Relaxed point defects in BiInK2S4 (P2/c)

Each is one defect in a periodic cell, named by the atoms that it adds and removes. Nearby atoms may have rearranged, and its site needn't be the most stable one. Unless it was free, the lattice is the bulk crystal's, which may come from another functional.

One interstitial In atom (Bi6In7K12S24, charge +2, atomic moments summing to 0.7 μB), loosely relaxed in r2SCAN+rVV10:
49
Lattice="-2.0781 -8.0407 6.5808 7.6614 -8.0407 -0.0229 5.5833 8.0407 6.5579" pbc="T T T"
K 3.355 -5.04 1.51
Bi 7.21 -6.997 1.623
K 3.097 -1.462 1.852
S 0.466 -4.878 3.143
S 0.509 -1.138 3.236
S 5.061 -6.913 3.291
S 8.141 -4.935 3.292
S 5.065 -3.188 3.362
S 4.939 1.14 3.374
K 2.253 -7.006 4.329
In 6.119 -12.986 4.872
Bi 6.047 -9.084 4.868
In 6.098 -5.049 4.894
Bi 6.07 -1.11 4.941
K 2.271 0.98 4.895
In 6.114 3.053 4.94
K 2.191 -3.11 5.002
K 9.93 -3.008 5.008
S 7.279 -6.926 6.406
S -0.182 -6.831 6.429
S 7.208 1.08 6.355
S 7.036 -11.056 6.482
S 7.057 -3.14 6.497
S 7.111 4.905 6.476
S 4.096 -12.999 6.61
S 4.001 -5.019 6.637
S 4.022 3.081 6.575
S 3.929 -1.155 6.675
S 11.669 -1.083 6.687
S 3.797 -9.119 6.794
In 2.429 -6.975 7.396
K 8.917 -1.046 8.105
In 5.021 -11.136 8.244
K 8.96 -8.983 8.193
K 8.932 -4.989 8.194
In 5.062 -3.03 8.225
Bi 5.037 1.041 8.161
In 5.014 5.004 8.163
Bi 5.43 -7.05 8.342
K 0.973 -4.519 8.491
S 6.211 -1.162 9.626
S 6.269 -9.212 9.717
S 6.14 -4.939 9.825
S 10.626 -3.064 9.866
S 10.598 -6.91 10.009
S 3.082 -3.025 9.964
K 7.91 -7.042 11.524
K 7.87 -3.023 11.498
Bi 4.114 -1.007 11.494

S in place of one K atom (Bi6In6K11S25, charge +1), relaxed in r2SCAN+rVV10:
48
Lattice="-2.0781 -8.0407 6.5808 7.6614 -8.0407 -0.0229 5.5833 8.0407 6.5579" pbc="T T T"
K 3.3 -0.919 1.649
Bi 7.041 -7.019 1.651
K 3.277 -4.987 1.667
S 0.594 -1.142 3.141
S 0.452 -4.965 3.228
S 8.048 -4.967 3.199
S 5.033 -3.063 3.299
S 4.936 1.412 3.27
S 4.911 -6.991 3.402
In 6.067 -5.058 4.793
K 9.963 -3.11 4.765
K 2.29 1.057 4.828
In 6.037 -13.022 4.894
Bi 6.12 -9.159 4.92
Bi 6.122 -1.141 4.895
K 2.235 -6.989 4.985
K 2.194 -3.127 5.02
In 6.326 3.072 5.115
S -0.509 -7.01 6.363
S 7.298 -6.939 6.366
S 7.178 -2.985 6.391
S 7.255 1.078 6.421
S 7.084 -11.23 6.518
S 4.191 -4.953 6.519
S 7.158 5.041 6.528
S 3.979 -13.005 6.6
S 4.118 3.126 6.55
S 3.935 -9.126 6.723
S 3.935 -1.146 6.664
S 11.54 -1.145 6.685
K 8.87 -9.119 8.124
Bi 5.188 -7.008 8.087
K 8.911 -4.966 8.127
In 5.126 -3.057 8.1
In 5.033 -11.107 8.175
K 8.861 -1.001 8.214
Bi 5.037 1.013 8.201
In 5.048 5.002 8.217
S 1.841 -4.963 9.118
S 6.184 -9.183 9.668
S 2.953 -3.331 9.698
S 6.109 -1.146 9.672
S 6.102 -4.909 9.802
S 10.509 -6.916 9.944
S 10.628 -3.092 9.866
K 7.836 -7.06 11.455
K 7.857 -2.99 11.486
Bi 3.972 -0.898 11.569

S in place of one K atom (Bi6In6K11S25, charge +3), loosely relaxed in r2SCAN+rVV10:
48
Lattice="-2.0781 -8.0407 6.5808 7.6614 -8.0407 -0.0229 5.5833 8.0407 6.5579" pbc="T T T"
Bi 7.035 -7.154 1.638
K 3.303 -5.083 1.643
K 3.366 -0.983 1.713
S 8.683 -4.884 2.796
S 0.609 -1.086 3.132
S 0.463 -4.946 3.312
S 5.159 -3.309 3.391
S 5.001 1.179 3.421
S 5.02 -7.017 3.544
In 5.906 -13.033 4.666
Bi 6.119 -8.954 4.915
K 2.335 -3.021 4.907
K 9.968 -3.008 4.938
Bi 6.11 -0.993 4.948
K 2.354 1.05 4.913
K 2.278 -6.973 5.01
In 6.125 3.037 4.955
In 5.856 -4.929 5.269
S 7.249 -6.801 6.294
S 7.245 1.062 6.399
S 7.129 -3.073 6.542
S 4.129 -12.943 6.613
S 7.294 -11.384 6.611
S -0.363 -6.667 6.602
S 4.079 3.13 6.64
S 7.165 4.93 6.552
S 3.94 -9.114 6.689
S 3.96 -1.104 6.734
S 11.624 -1.056 6.738
S 3.885 -4.892 6.806
S 0.194 -4.969 7.801
In 4.88 -10.966 8.188
K 8.907 -9.07 8.176
K 8.91 -4.994 8.204
K 8.864 -1.019 8.209
Bi 5.07 1.024 8.195
In 5.117 4.959 8.23
Bi 5.023 -6.945 8.317
In 5.081 -2.99 8.262
S 6.168 -9.235 9.638
S 6.211 -1.088 9.748
S 6.08 -4.907 9.828
S 10.671 -3 9.866
S 10.546 -6.997 9.973
S 3.03 -2.988 10.006
K 7.841 -7.048 11.444
K 7.87 -3.034 11.497
Bi 4.093 -1.138 11.469

S in place of one K atom (Bi6In6K11S25, charge -1), relaxed in r2SCAN+rVV10:
48
Lattice="-2.0781 -8.0407 6.5808 7.6614 -8.0407 -0.0229 5.5833 8.0407 6.5579" pbc="T T T"
Bi 7.015 -7.005 1.676
K 3.248 -4.939 1.699
K 3.264 -0.881 1.67
S 8 -4.957 3.205
S 0.563 -1.153 3.158
S 0.462 -4.927 3.271
S 4.988 -3.018 3.346
S 4.851 -6.94 3.411
S 5.077 1.076 3.422
K 2.317 1.111 4.737
K 9.936 -3.124 4.795
In 6.014 -13.019 4.91
Bi 6.039 -9.116 4.919
In 6.076 -5.013 4.895
Bi 6.109 -1.018 4.878
In 6.209 2.954 4.929
K 2.209 -6.953 5.047
K 2.131 -3.103 5.211
S 7.278 -7.004 6.329
S -0.528 -6.911 6.444
S 6.95 -11.167 6.49
S 7.215 -3.12 6.498
S 7.273 1.115 6.456
S 7.12 4.977 6.499
S 3.925 -13.017 6.625
S 4.16 -4.96 6.568
S 4.081 3.079 6.585
S 3.867 -9.14 6.728
S 11.543 -1.167 6.668
S 3.952 -1.09 6.712
K 8.867 -9.066 8.148
K 8.933 -5.079 8.115
In 5.211 -3.069 8.122
In 4.965 -11.084 8.218
Bi 5.116 -7.011 8.192
K 8.866 -1.032 8.204
Bi 5.058 1.014 8.216
In 5.042 4.977 8.204
S 1.575 -3.969 8.802
S 6.187 -9.183 9.679
S 6.188 -1.101 9.737
S 6.226 -5.012 9.785
S 3.191 -3.266 9.814
S 10.592 -3.131 9.836
S 10.526 -6.936 9.976
K 7.845 -7.095 11.486
K 7.833 -3.033 11.49
Bi 4.017 -0.921 11.581

S in place of one K atom (Bi6In6K11S25, charge -3), loosely relaxed in r2SCAN+rVV10:
48
Lattice="-2.0781 -8.0407 6.5808 7.6614 -8.0407 -0.0229 5.5833 8.0407 6.5579" pbc="T T T"
Bi 7.183 -6.979 1.536
K 3.31 -5.008 1.607
K 3.231 -1.006 1.611
S 8.095 -4.938 3.228
S 0.593 -1.048 3.167
S 0.671 -4.818 3.257
S 4.867 -6.926 3.397
S 4.951 -3.115 3.365
S 4.886 1.006 3.439
K 10.013 -2.968 4.689
Bi 6.019 -9.013 4.855
K 2.185 -7.022 4.944
In 6.021 -5.026 4.912
Bi 6.003 -1.058 4.9
In 6.303 -12.876 5.034
K 2.194 -2.863 5.129
K 2.231 0.966 5.056
In 6.315 2.974 5.065
S 7.113 -6.893 6.355
S 7.323 1.046 6.382
S 7.061 -11.024 6.543
S 7.154 -3.159 6.48
S 7.159 4.952 6.543
S 3.99 -12.931 6.648
S -0.39 -6.835 6.56
S 3.978 -4.907 6.607
S 4.068 3.094 6.618
S 3.827 -9.151 6.662
S 11.547 -1.118 6.681
S 4.004 -1.071 6.81
K 8.955 -5.178 8.121
In 4.954 -11.063 8.215
Bi 5.018 -7.046 8.233
In 5.134 -3.109 8.207
K 8.862 -1.039 8.165
In 5.124 5.026 8.163
K 1.173 -4.804 8.276
Bi 5.069 1.075 8.271
S 9.269 -9.049 9.186
S 6.015 -9.181 9.644
S 6.282 -5.083 9.729
S 6.149 -1.14 9.67
S 10.673 -3.003 9.793
S 3.235 -3.56 10.004
S 10.782 -6.46 10.147
Bi 3.458 -1.056 10.971
K 7.953 -7.163 11.294
K 7.812 -3.06 11.438

S in place of one K atom (Bi6In6K11S25, charge +2, atomic moments summing to 0.7 μB), relaxed in r2SCAN+rVV10:
48
Lattice="-2.0781 -8.0407 6.5808 7.6614 -8.0407 -0.0229 5.5833 8.0407 6.5579" pbc="T T T"
Bi 7.051 -7.026 1.658
K 3.281 -5 1.663
K 3.29 -0.94 1.656
S 0.447 -4.969 3.209
S 8.098 -4.982 3.197
S 0.593 -1.137 3.151
S 5.051 -3.091 3.302
S 4.893 1.434 3.257
S 4.933 -6.979 3.417
In 6.08 -5.056 4.788
K 9.943 -3.07 4.787
In 6.041 -13.034 4.891
Bi 6.108 -9.189 4.907
Bi 6.113 -1.149 4.884
K 2.243 1.036 4.872
K 2.238 -6.987 4.977
K 2.193 -3.141 5.006
In 6.349 3.077 5.149
S -0.505 -7.009 6.367
S 7.23 -6.92 6.433
S 7.186 -2.983 6.377
S 7.251 1.065 6.411
S 7.087 -11.247 6.518
S 4.121 3.124 6.531
S 7.161 5.046 6.531
S 3.988 -13.013 6.604
S 4.196 -4.934 6.555
S 3.935 -9.122 6.732
S 3.938 -1.154 6.659
S 11.558 -1.139 6.693
K 8.868 -9.121 8.109
Bi 5.153 -7.025 8.088
K 8.915 -4.953 8.139
In 5.157 -3.018 8.092
In 5.04 -11.129 8.166
K 8.877 -0.984 8.225
Bi 5.033 1.016 8.2
In 5.05 5.002 8.22
S 1.906 -4.959 9.043
S 6.172 -9.16 9.631
S 2.921 -3.323 9.721
S 6.117 -1.143 9.666
S 6.056 -4.905 9.776
S 10.514 -6.918 9.937
S 10.629 -3.09 9.871
K 7.839 -7.054 11.447
K 7.855 -2.999 11.488
Bi 3.98 -0.888 11.573

S in place of one K atom (Bi6In6K11S25, charge -2, atomic moments summing to 0.6 μB), loosely relaxed in r2SCAN+rVV10:
48
Lattice="-2.0781 -8.0407 6.5808 7.6614 -8.0407 -0.0229 5.5833 8.0407 6.5579" pbc="T T T"
Bi 7.146 -6.975 1.578
K 3.297 -4.988 1.608
K 3.243 -1.001 1.615
S 8.112 -4.933 3.226
S 0.611 -4.842 3.248
S 0.594 -1.054 3.158
S 4.984 -3.099 3.348
S 4.894 -6.921 3.4
S 4.893 1.057 3.442
K 9.961 -2.987 4.787
Bi 6.041 -9.023 4.883
K 2.204 -7.008 4.93
In 6.038 -5.012 4.911
Bi 6.033 -1.039 4.886
In 6.202 -12.894 4.987
K 2.227 0.974 5.042
In 6.229 2.962 5.01
K 2.192 -2.889 5.092
S 7.137 -6.883 6.38
S 7.31 1.075 6.381
S 7.058 -11.07 6.522
S -0.442 -6.894 6.478
S 7.145 -3.121 6.481
S 7.116 4.968 6.507
S 3.983 -12.951 6.631
S 3.986 -4.908 6.584
S 4.051 3.108 6.614
S 3.84 -9.144 6.664
S 11.563 -1.106 6.705
S 4 -1.069 6.767
K 8.925 -5.075 8.136
In 4.976 -11.067 8.202
Bi 5.018 -7.028 8.207
K 1.167 -4.88 8.237
In 5.112 -3.07 8.167
K 8.865 -1.008 8.174
Bi 5.069 1.073 8.237
In 5.102 5.021 8.189
S 9.514 -9.353 9.342
S 6.061 -9.168 9.616
S 6.156 -1.113 9.685
S 6.199 -5.035 9.751
S 10.654 -3.008 9.824
S 3.178 -3.424 9.919
S 10.719 -6.561 10.086
Bi 3.717 -0.994 11.23
K 7.932 -7.195 11.288
K 7.81 -3.057 11.451

S in place of one K atom (Bi6In6K11S25, charge -4, atomic moments summing to 0.7 μB), loosely relaxed in r2SCAN+rVV10:
48
Lattice="-2.0781 -8.0407 6.5808 7.6614 -8.0407 -0.0229 5.5833 8.0407 6.5579" pbc="T T T"
Bi 7.18 -6.954 1.527
K 3.347 -4.975 1.585
K 3.255 -0.998 1.595
S 0.603 -1.06 3.142
S 0.671 -4.817 3.218
S 8.143 -5.075 3.332
S 4.876 -6.914 3.369
S 4.856 0.995 3.45
S 4.863 -3.121 3.478
K 9.984 -2.991 4.697
Bi 6.02 -9.021 4.859
K 2.183 -6.955 4.897
In 6.017 -5.035 4.93
Bi 5.99 -1.075 4.896
In 6.28 -12.898 5.024
K 2.212 -2.875 5.106
K 2.223 0.902 5.104
In 6.348 2.99 5.075
S 7.136 -11.022 6.434
S 7.095 -6.913 6.39
S 7.339 1.068 6.389
S 3.957 -13.063 6.531
S -0.375 -6.827 6.544
S 7.166 -3.161 6.487
S 7.176 4.973 6.528
S 3.792 -9.008 6.571
S 3.97 -4.913 6.641
S 4.078 3.089 6.618
S 11.543 -1.145 6.669
S 3.976 -1.082 6.869
K 8.946 -5.168 8.116
In 4.974 -11.063 8.218
In 5.134 -3.106 8.211
K 8.863 -1.024 8.156
In 5.134 5.033 8.16
Bi 5.005 -7.067 8.254
K 1.14 -4.783 8.287
Bi 5.097 1.062 8.258
S 9.217 -9.079 9.205
S 6.285 -5.045 9.741
S 6.162 -1.136 9.681
S 6.039 -9.071 9.772
S 10.66 -3.004 9.788
S 3.224 -3.572 10.016
S 10.796 -6.475 10.084
Bi 3.43 -1.053 10.959
K 7.964 -7.143 11.296
K 7.849 -3.034 11.45

S in place of one Bi atom (Bi5In6K12S25, charge +1), loosely relaxed in r2SCAN+rVV10:
48
Lattice="-2.0781 -8.0407 6.5808 7.6614 -8.0407 -0.0229 5.5833 8.0407 6.5579" pbc="T T T"
K 3.236 -4.958 1.632
K 3.212 -0.97 1.651
S 6.908 -6.455 1.794
S 8.059 -5.122 2.98
S 5.266 -6.789 3.124
S 0.562 -4.964 3.172
S 0.57 -1.17 3.18
S 5.119 -3.134 3.334
S 4.987 1.111 3.407
In 6.266 -13.152 4.818
Bi 6.202 -9.171 4.823
K 2.249 -7.074 4.878
K 2.26 -3.064 4.928
K 9.982 -3.079 4.883
Bi 6.106 -0.995 4.938
K 2.28 0.947 4.886
In 6.084 3.073 4.908
In 6.078 -4.916 5.04
S 7.217 -6.903 6.315
S -0.465 -6.862 6.432
S 7.24 1.109 6.398
S 7.03 -11.127 6.494
S 7.165 -3.095 6.5
S 7.131 4.95 6.488
S 4.019 -4.992 6.589
S 4.045 3.074 6.61
S 3.825 -9.16 6.7
S 3.956 -1.158 6.698
S 11.591 -1.119 6.702
S 4.065 -13.183 6.911
In 4.995 -10.859 8.193
K 8.918 -9.034 8.169
Bi 5.05 -7.005 8.188
K 1.264 -5.004 8.165
K 8.902 -5.039 8.171
K 8.94 -1.057 8.186
Bi 5.081 1.004 8.2
In 5.055 5.05 8.162
In 5.08 -3.014 8.273
S 6.236 -9.187 9.696
S 6.239 -1.13 9.693
S 6.084 -4.975 9.774
S 3.005 -3.097 9.89
S 10.541 -6.93 9.984
S 10.662 -3.216 9.956
K 7.872 -7.092 11.505
K 7.833 -3.111 11.498
Bi 3.97 -0.966 11.614

S in place of one Bi atom (Bi5In6K12S25, charge +2, atomic moments summing to 0.6 μB), loosely relaxed in r2SCAN+rVV10:
48
Lattice="-2.0781 -8.0407 6.5808 7.6614 -8.0407 -0.0229 5.5833 8.0407 6.5579" pbc="T T T"
K 3.242 -4.918 1.622
K 3.232 -0.969 1.666
S 6.893 -6.447 1.809
S 8.054 -5.129 2.984
S 5.254 -6.794 3.122
S 0.569 -4.963 3.167
S 0.562 -1.174 3.17
S 5.129 -3.128 3.351
S 4.989 1.123 3.418
In 6.281 -13.139 4.818
Bi 6.201 -9.182 4.825
K 2.283 -7.071 4.864
K 2.265 -3.057 4.93
K 9.965 -3.089 4.89
Bi 6.107 -1.001 4.939
K 2.274 0.944 4.89
In 6.083 3.061 4.903
In 6.07 -4.912 5.051
S 7.198 -6.908 6.302
S -0.468 -6.924 6.385
S 7.235 1.121 6.413
S 7.12 4.995 6.447
S 7.033 -11.154 6.487
S 7.167 -3.089 6.508
S 4.016 -4.98 6.61
S 4.055 3.085 6.621
S 3.838 -9.161 6.696
S 3.966 -1.154 6.699
S 11.631 -1.114 6.662
S 4.072 -13.178 6.919
In 4.998 -10.861 8.193
K 8.906 -9.038 8.151
Bi 5.049 -7.013 8.186
K 8.892 -5.066 8.173
K 1.256 -5.019 8.161
K 8.94 -1.051 8.184
Bi 5.089 1.014 8.181
In 5.06 5.044 8.175
In 5.078 -3.02 8.258
S 6.232 -9.19 9.701
S 6.191 -1.134 9.736
S 6.069 -4.964 9.774
S 10.658 -3.224 9.941
S 3.009 -3.061 9.92
S 10.557 -6.957 10.026
K 7.853 -7.081 11.509
K 7.848 -3.117 11.497
Bi 3.972 -0.969 11.594

S in place of one In atom (Bi6In5K12S25, charge +1), relaxed in r2SCAN+rVV10:
48
Lattice="-2.0781 -8.0407 6.5808 7.6614 -8.0407 -0.0229 5.5833 8.0407 6.5579" pbc="T T T"
Bi 7.144 -7.007 1.621
K 3.285 -5.041 1.638
K 3.297 -1.014 1.62
S 8.131 -4.787 3.093
S 5.177 -3.117 3.172
S 0.607 -1.111 3.158
S 0.503 -4.942 3.262
S 4.986 1.115 3.391
S 4.977 -6.937 3.453
In 6.104 -13.036 4.93
Bi 6.102 -9.077 4.931
K 2.263 -7.074 4.941
In 6.109 -4.99 4.898
K 2.272 -3.039 4.923
K 9.951 -3.027 4.907
Bi 6.096 -1.043 4.887
K 2.291 1.039 4.891
In 6.098 3.042 4.903
S -0.438 -6.912 6.433
S 7.261 -6.894 6.362
S 7.225 1.085 6.373
S 7.115 -3.1 6.476
S 7.119 4.927 6.506
S 4.042 -4.948 6.582
S 4.048 3.099 6.615
S 4.076 -12.864 6.73
S 7.018 -11.139 6.655
S 3.943 -1.116 6.684
S 11.592 -1.089 6.705
S 3.984 -9.327 6.815
S 5.071 -11.101 8.211
K 8.913 -9.021 8.183
Bi 5.066 -7.006 8.177
K 1.258 -4.997 8.203
K 8.904 -4.984 8.182
In 5.068 -3.046 8.192
K 8.891 -1.023 8.202
Bi 5.061 1.035 8.209
In 5.067 4.993 8.208
S 6.139 -9.324 9.558
S 6.191 -1.13 9.691
S 6.086 -4.977 9.778
S 3.017 -3.092 9.892
S 10.68 -3.106 9.903
S 10.547 -6.908 10.002
K 7.856 -7.041 11.481
K 7.841 -3.064 11.479
Bi 4.03 -1.043 11.497

K in place of one S atom (Bi6In6K13S23, charge +1), loosely relaxed in r2SCAN+rVV10:
48
Lattice="-2.0781 -8.0407 6.5808 7.6614 -8.0407 -0.0229 5.5833 8.0407 6.5579" pbc="T T T"
K 3.251 -0.918 1.475
K 3.285 -4.999 1.605
Bi 7.154 -6.909 1.653
S 8.342 -4.932 2.939
S 4.999 -2.942 3.003
S 0.615 -1.105 3.069
S 0.444 -4.963 3.207
S 5.002 1.062 3.437
S 5.154 -6.538 3.642
Bi 6.009 -1.091 4.545
In 6.039 -13.029 4.83
K 2.316 -3.058 4.806
Bi 6.174 -8.991 4.898
K 2.272 -6.929 4.941
K 9.851 -3.165 4.886
K 2.273 0.935 4.902
In 6.398 -4.634 4.995
In 6.115 2.943 5.042
S -0.501 -6.949 6.343
S 7.125 -11.132 6.364
S 7.271 0.981 6.45
S 4.019 -12.986 6.536
S 7.353 -7.122 6.505
S 7.059 4.896 6.526
S 3.958 -9.069 6.612
S 4.001 2.999 6.635
S 4.001 -4.898 6.714
S 11.458 -1.176 6.682
S 4.004 -1.28 6.758
K 7.451 -2.256 7.241
In 5.079 -11.081 8.033
Bi 5.138 -6.979 8.069
K 1.238 -5.07 8.084
K 8.908 -9.203 8.216
K 8.929 -5.184 8.221
Bi 5.052 0.959 8.218
In 4.982 4.98 8.202
In 4.559 -3.133 8.482
K 9.256 -0.47 8.687
S 6.175 -9.215 9.643
S 6.133 -1.204 9.723
S 6.062 -4.874 9.757
S 10.56 -3.086 9.798
S 10.526 -7.005 9.969
S 2.758 -3.241 10.115
K 7.82 -7.064 11.439
K 7.819 -3.025 11.54
Bi 3.899 -1.033 11.592

K in place of one S atom (Bi6In6K13S23, charge +3), loosely relaxed in r2SCAN+rVV10:
48
Lattice="-2.0781 -8.0407 6.5808 7.6614 -8.0407 -0.0229 5.5833 8.0407 6.5579" pbc="T T T"
Bi 7.191 -7.072 1.565
K 3.321 -4.997 1.621
K 3.346 -1.049 1.663
S 0.622 -1.139 3.126
S 4.848 -7.136 3.27
S 0.499 -4.984 3.279
S 8.125 -4.91 3.268
S 5.125 -3.124 3.363
S 4.992 1.158 3.452
In 5.867 -5.318 4.486
Bi 6.09 -0.751 4.731
In 6.129 -13.061 4.944
Bi 6.122 -9.184 4.911
K 2.251 -7.095 4.923
K 2.271 -3.039 4.9
K 9.978 -3.003 4.853
K 2.264 0.994 4.935
In 6.117 3.116 5.022
S 7.223 -6.629 6.344
S 7.251 1.136 6.347
S 7.144 -11.152 6.518
S -0.401 -6.989 6.459
S 7.152 4.93 6.546
S 4.086 -12.997 6.604
S 4.17 -4.823 6.571
K 7.071 -3.381 6.631
S 3.981 -9.138 6.73
S 3.956 -1.157 6.727
S 11.652 -1.112 6.665
S 4.011 3.118 6.673
K 8.862 -9.006 8.142
Bi 5.153 -6.911 8.086
K 8.964 -0.961 8.135
In 5.063 -11.085 8.19
K 1.215 -5.036 8.175
Bi 5.074 1.015 8.235
In 5.114 4.959 8.251
K 9.064 -5.164 8.426
In 4.6 -2.931 8.478
S 6.235 -1.224 9.541
S 6.194 -9.085 9.71
S 6.039 -4.799 9.698
S 10.676 -3.059 9.907
S 10.633 -7.012 10.035
S 2.788 -3.127 10.059
K 7.887 -6.972 11.47
K 7.866 -3.016 11.53
Bi 4.058 -1.022 11.587

K in place of one S atom (Bi6In6K13S23, charge -1), relaxed in r2SCAN+rVV10:
48
Lattice="-2.0781 -8.0407 6.5808 7.6614 -8.0407 -0.0229 5.5833 8.0407 6.5579" pbc="T T T"
K 3.193 -0.897 1.476
Bi 7.089 -6.941 1.644
K 3.234 -5.027 1.632
S 8.308 -4.971 2.93
S 4.841 -2.915 3.082
S 0.566 -1.114 3.095
S 0.398 -4.927 3.202
S 4.872 1.082 3.463
S 5.06 -6.677 3.568
K 10.385 -3.285 4.436
Bi 5.668 -1.034 4.759
In 6.009 -13.028 4.894
K 2.242 -3.092 4.907
K 2.098 1.048 4.881
Bi 6.099 -9.017 4.952
K 2.272 -6.867 5.017
In 6.169 3.008 4.969
In 6.225 -4.735 5.102
K 8.282 -2.171 6.274
S 7.085 -11.129 6.434
S -0.527 -6.88 6.393
S 7.197 0.946 6.512
S 7.062 4.926 6.546
S 3.961 -12.952 6.612
S 7.277 -7.176 6.596
S 3.697 -0.974 6.572
S 4.003 3.057 6.599
S 3.913 -9.139 6.671
S 3.958 -5.066 6.735
S 11.348 -1.251 6.719
K 1.271 -5.015 8.095
In 5.433 -3.107 8.095
In 5.021 -11.059 8.185
Bi 5.082 -7.009 8.203
K 8.794 -5.099 8.233
Bi 5.01 0.973 8.227
In 4.939 5.003 8.207
K 8.877 -9.182 8.27
K 8.981 -0.671 8.771
S 6.142 -9.319 9.813
S 3.279 -3.168 9.795
S 10.536 -3.123 9.872
S 10.464 -6.962 9.991
S 6.16 -5.208 10.01
S 6.209 -0.822 10.012
K 7.753 -3.041 11.506
Bi 3.997 -1.036 11.484
K 7.856 -7.139 11.59

K in place of one S atom (Bi6In6K13S23, charge -3), relaxed in r2SCAN+rVV10:
48
Lattice="-2.0781 -8.0407 6.5808 7.6614 -8.0407 -0.0229 5.5833 8.0407 6.5579" pbc="T T T"
Bi 7.168 -6.93 1.622
K 3.313 -4.947 1.717
K 3.338 -0.928 1.655
S 8.326 -4.872 2.917
S 0.57 -1.133 3.077
S 0.451 -4.889 3.219
S 4.899 1.339 3.239
S 5.066 -3.023 3.283
S 5.088 -6.78 3.47
K 2.188 1.114 4.709
In 6.136 2.986 4.814
In 6.049 -13.053 4.864
Bi 6.055 -9.04 4.882
K 2.263 -7.025 4.865
K 9.836 -3.082 4.897
K 2.297 -2.963 4.877
Bi 6.3 -1.155 5.103
In 6.305 -4.741 5.159
S 7.023 -11.154 6.375
S -0.413 -6.921 6.391
S 7.246 1.161 6.395
S 7.303 -7.404 6.459
S 3.769 -5.137 6.473
S 7.16 4.907 6.532
S 3.965 -13.022 6.569
S 11.61 -1.153 6.642
S 3.609 -0.758 6.613
S 4.022 3.094 6.581
S 3.875 -9.184 6.65
K 7.695 -3.088 7.922
In 4.652 -2.989 7.919
K 9.087 -5.663 8.038
K 1.221 -4.907 8.037
Bi 5.063 0.952 8.145
In 4.982 -11.035 8.194
Bi 4.949 -6.936 8.193
In 4.99 4.963 8.164
K 8.812 -9.287 8.287
K 9.129 -0.533 8.27
S 6.14 -9.158 9.715
S 10.46 -3.223 9.686
S 6.285 -5.157 9.808
S 6.378 -0.949 9.76
S 10.606 -7.053 10.054
S 2.889 -3.109 10.052
K 7.866 -7.168 11.493
K 7.792 -3.086 11.501
Bi 4.127 -1.105 11.492

K in place of one S atom (Bi6In6K13S23, charge +2, atomic moments summing to 0.7 μB), loosely relaxed in r2SCAN+rVV10:
48
Lattice="-2.0781 -8.0407 6.5808 7.6614 -8.0407 -0.0229 5.5833 8.0407 6.5579" pbc="T T T"
Bi 7.193 -7.053 1.556
K 3.319 -4.983 1.618
K 3.364 -1.015 1.698
S 0.61 -1.131 3.115
S 8.138 -4.903 3.235
S 4.844 -7.114 3.26
S 0.5 -4.966 3.269
S 5.132 -3.138 3.35
S 5.016 1.267 3.364
In 5.891 -5.298 4.503
In 6.126 -13.044 4.932
Bi 6.107 -9.147 4.899
K 2.256 -7.068 4.931
K 2.278 -3.008 4.883
K 9.91 -2.965 4.86
Bi 6.246 -0.998 4.918
K 2.32 1.011 4.865
In 6.061 3.045 4.97
S 7.241 -6.713 6.29
S 7.238 1.164 6.358
S 7.135 -11.122 6.492
S -0.392 -6.951 6.47
S 4.179 -4.788 6.545
S 7.126 4.892 6.527
S 4.079 -12.99 6.594
S 3.957 -9.135 6.722
S 3.944 -1.137 6.736
S 11.64 -1.104 6.664
S 3.976 3.121 6.665
K 7.154 -3.642 6.901
K 8.854 -8.986 8.123
K 8.921 -0.936 8.098
In 5.063 -11.066 8.187
Bi 5.065 -6.923 8.169
K 1.227 -4.967 8.162
Bi 5.087 1.021 8.214
In 5.091 4.969 8.229
K 9.118 -5.263 8.429
In 4.572 -2.917 8.461
S 6.219 -1.208 9.561
S 6.206 -9.064 9.653
S 6.061 -4.781 9.682
S 10.65 -3.07 9.878
S 10.648 -7.029 10.07
S 2.777 -3.061 10.08
K 7.866 -6.98 11.47
K 7.854 -3.013 11.526
Bi 4.07 -1.038 11.6

K in place of one S atom (Bi6In6K13S23, charge -2, atomic moments summing to 0.7 μB), relaxed in r2SCAN+rVV10:
48
Lattice="-2.0781 -8.0407 6.5808 7.6614 -8.0407 -0.0229 5.5833 8.0407 6.5579" pbc="T T T"
Bi 7.17 -6.931 1.612
K 3.309 -0.937 1.622
K 3.296 -4.964 1.7
S 8.317 -4.885 2.912
S 0.563 -1.142 3.068
S 0.437 -4.902 3.209
S 5.017 -3.011 3.26
S 4.952 1.224 3.343
S 5.116 -6.721 3.512
K 2.155 1.111 4.699
K 9.913 -3.099 4.84
In 6.165 2.997 4.825
In 6.04 -13.048 4.866
Bi 6.062 -9.042 4.887
K 2.279 -6.995 4.888
K 2.264 -2.995 4.883
Bi 6.112 -1.185 5.05
In 6.325 -4.746 5.143
S 7.039 -11.157 6.385
S -0.419 -6.925 6.382
S 7.238 1.105 6.416
S 7.282 -7.349 6.463
S 3.824 -5.123 6.529
S 4.06 3.086 6.549
S 7.151 4.878 6.506
S 3.969 -13.009 6.575
S 11.594 -1.16 6.622
S 3.558 -0.749 6.589
S 3.889 -9.174 6.664
K 7.722 -3.065 7.933
In 4.673 -2.934 7.878
K 9.128 -5.646 8.021
K 1.249 -4.969 8.08
In 4.986 -11.044 8.179
Bi 4.987 -6.956 8.2
Bi 5.073 0.97 8.166
In 4.984 4.968 8.153
K 8.777 -9.272 8.293
K 9.17 -0.506 8.337
S 10.47 -3.214 9.691
S 6.091 -9.192 9.769
S 6.251 -5.118 9.808
S 6.384 -0.931 9.769
S 2.947 -3.122 9.974
S 10.593 -7.051 10.06
K 7.85 -7.133 11.488
K 7.802 -3.072 11.506
Bi 4.124 -1.09 11.48
